Relaxed structures: Fm-3m Ir(111) on Pm-3m ZrRu(110)

12 cells of Ir(111) on 5 of ZrRu(110), with [01-1] along [1-1-2]; the film is strained by +0.1% and −2.0% in the plane and +0.6% along its normal. The learned potential PET-MAD placed the film on the substrate, for up to three pairs of terminations. DFT then relaxed up to 6 Å on each side of the interface, with the rest of the substrate held and the rest of the film rigid, and the same atoms of each slab alone.

The interface (Ir72Ru25Zr25), relaxed in r2SCAN+rVV10:
122
Lattice="-6.5082 4.602 0 -3.2541 -9.204 0 0 0 35.84" pbc="T T F"
Zr -9.756 -4.601 6.576
Zr -6.502 -4.601 6.576
Zr -3.248 -4.601 6.576
Zr -6.502 0 6.576
Zr -3.248 0 6.576
Ru -4.874 -6.906 6.824
Ru -8.128 -2.304 6.824
Ru -4.874 -2.304 6.824
Ru -1.62 -2.304 6.824
Ru -4.874 2.298 6.824
Zr -6.502 -6.902 8.892
Zr -3.248 -6.902 8.892
Ru -8.136 -4.604 8.911
Ru -4.882 -4.604 8.911
Ru -1.628 -4.604 8.911
Zr -6.502 -2.3 8.892
Zr -3.248 -2.3 8.892
Ru -4.882 -0.002 8.911
Ru -1.628 -0.002 8.911
Zr -6.502 2.302 8.892
Ru -4.881 -6.903 11.23
Zr -6.508 -4.602 11.23
Zr -3.254 -4.602 11.23
Ru -8.135 -2.301 11.23
Ru -4.881 -2.301 11.23
Ru -1.627 -2.301 11.23
Zr -6.508 0 11.23
Zr -3.254 0 11.23
Zr 0 0 11.23
Ru -4.881 2.301 11.23
Zr -3.25 -6.909 13.511
Ru -8.136 -4.602 13.504
Ru -4.883 -4.598 13.48
Zr -3.253 -2.305 13.521
Ru -8.125 -0.006 13.521
Ru -4.896 0.001 13.518
Ru -1.627 -0.011 13.471
Zr -3.262 2.308 13.508
Zr -6.517 -2.299 13.57
Zr -6.502 2.29 13.569
Ru -4.887 -6.92 15.609
Ru -8.292 -2.357 15.82
Ru -4.819 -2.342 15.771
Ru -1.679 -2.261 15.773
Zr -0.036 -0.055 15.848
Zr -3.286 0.006 15.846
Ru -4.754 2.354 15.816
Zr -6.472 -4.56 15.85
Zr -3.238 -4.601 15.876
Zr -6.518 -0.025 15.921
Ir -4.881 -6.86 18.147
Ir -4.648 -4.149 18.114
Ir -6.752 -2.629 18.069
Ir -1.889 -0.398 18.084
Ir -6.265 2.665 18.092
Ir -2.414 -5.739 18.188
Ir -7.115 -5.392 18.231
Ir -9.181 -3.742 18.213
Ir -2.169 -3.062 18.24
Ir -4.343 -1.473 18.223
Ir -4.114 1.16 18.181
Ir -6.519 0.024 18.405
Ir -3.363 -6.984 20.429
Ir -5.523 -5.462 20.398
Ir -3.097 -4.312 20.437
Ir -7.671 -3.918 20.423
Ir -5.251 -2.766 20.436
Ir -2.798 -1.624 20.421
Ir -0.351 -0.469 20.423
Ir -2.527 1.061 20.388
Ir -7.426 -1.248 20.503
Ir -4.948 -0.09 20.486
Ir -7.158 1.465 20.49
Ir -4.728 2.59 20.477
Ir -4.244 -8.254 22.648
Ir -6.413 -6.721 22.654
Ir -3.981 -5.571 22.662
Ir -8.579 -5.178 22.66
Ir -6.137 -4.034 22.651
Ir -3.703 -2.883 22.665
Ir -8.32 -2.51 22.673
Ir -1.263 -1.724 22.678
Ir -5.87 -1.35 22.676
Ir -3.416 -0.195 22.665
Ir -8.051 0.183 22.67
Ir -5.599 1.333 22.682
Ir -4.873 -6.845 24.895
Ir -2.433 -5.694 24.895
Ir -7.043 -5.311 24.895
Ir -4.602 -4.16 24.895
Ir -9.212 -3.777 24.895
Ir -2.162 -3.01 24.895
Ir -6.771 -2.626 24.895
Ir -4.331 -1.476 24.895
Ir -1.89 -0.325 24.895
Ir -6.5 0.058 24.895
Ir -4.06 1.209 24.895
Ir -6.229 2.743 24.895
Ir -3.328 -6.965 27.104
Ir -5.498 -5.431 27.104
Ir -3.057 -4.281 27.104
Ir -7.667 -3.897 27.104
Ir -5.227 -2.747 27.104
Ir -2.786 -1.596 27.104
Ir -7.396 -1.213 27.104
Ir -0.345 -0.446 27.104
Ir -4.955 -0.062 27.104
Ir -2.515 1.088 27.104
Ir -7.125 1.472 27.104
Ir -4.684 2.622 27.104
Ir -4.229 -8.237 29.283
Ir -6.398 -6.703 29.283
Ir -3.958 -5.553 29.283
Ir -8.567 -5.169 29.283
Ir -6.127 -4.019 29.283
Ir -3.686 -2.868 29.283
Ir -8.296 -2.485 29.283
Ir -1.246 -1.718 29.283
Ir -5.856 -1.334 29.283
Ir -3.415 -0.184 29.283
Ir -8.025 0.2 29.283
Ir -5.585 1.35 29.283

The strained slab of Fm-3m Ir(111) alone (Ir72), relaxed in r2SCAN+rVV10:
72
Lattice="-6.5082 4.602 0 -3.2541 -9.204 0 0 0 25.6" pbc="T T F"
Ir -4.895 -6.894 7.291
Ir -2.454 -5.744 7.291
Ir -7.064 -5.36 7.291
Ir -4.624 -4.21 7.291
Ir -9.233 -3.826 7.291
Ir -2.183 -3.059 7.291
Ir -6.793 -2.676 7.291
Ir -4.352 -1.525 7.291
Ir -1.912 -0.375 7.291
Ir -6.522 0.009 7.291
Ir -4.081 1.159 7.291
Ir -6.25 2.693 7.291
Ir -3.353 -7.002 9.476
Ir -5.522 -5.468 9.476
Ir -3.082 -4.317 9.476
Ir -7.692 -3.934 9.476
Ir -5.251 -2.783 9.476
Ir -2.811 -1.633 9.476
Ir -7.421 -1.249 9.476
Ir -0.37 -0.482 9.476
Ir -4.98 -0.099 9.476
Ir -2.539 1.052 9.476
Ir -7.149 1.435 9.476
Ir -4.709 2.586 9.476
Ir -4.247 -8.262 11.694
Ir -6.416 -6.728 11.694
Ir -3.975 -5.577 11.694
Ir -8.585 -5.194 11.694
Ir -6.145 -4.043 11.694
Ir -3.704 -2.893 11.694
Ir -8.314 -2.509 11.694
Ir -1.264 -1.742 11.694
Ir -5.874 -1.359 11.694
Ir -3.433 -0.208 11.694
Ir -8.043 0.175 11.694
Ir -5.602 1.326 11.694
Ir -4.883 -6.865 13.921
Ir -2.442 -5.715 13.921
Ir -7.052 -5.331 13.921
Ir -4.612 -4.181 13.921
Ir -9.222 -3.797 13.921
Ir -2.171 -3.03 13.921
Ir -6.781 -2.647 13.921
Ir -4.341 -1.496 13.921
Ir -1.9 -0.346 13.921
Ir -6.51 0.038 13.921
Ir -4.069 1.188 13.921
Ir -6.239 2.722 13.921
Ir -3.338 -6.986 16.13
Ir -5.508 -5.452 16.13
Ir -3.067 -4.302 16.13
Ir -7.677 -3.918 16.13
Ir -5.236 -2.768 16.13
Ir -2.796 -1.617 16.13
Ir -7.406 -1.234 16.13
Ir -0.355 -0.467 16.13
Ir -4.965 -0.083 16.13
Ir -2.525 1.067 16.13
Ir -7.135 1.451 16.13
Ir -4.694 2.601 16.13
Ir -4.238 -8.258 18.309
Ir -6.408 -6.724 18.309
Ir -3.967 -5.574 18.309
Ir -8.577 -5.19 18.309
Ir -6.137 -4.04 18.309
Ir -3.696 -2.889 18.309
Ir -8.306 -2.506 18.309
Ir -1.255 -1.739 18.309
Ir -5.865 -1.355 18.309
Ir -3.425 -0.205 18.309
Ir -8.035 0.179 18.309
Ir -5.594 1.329 18.309
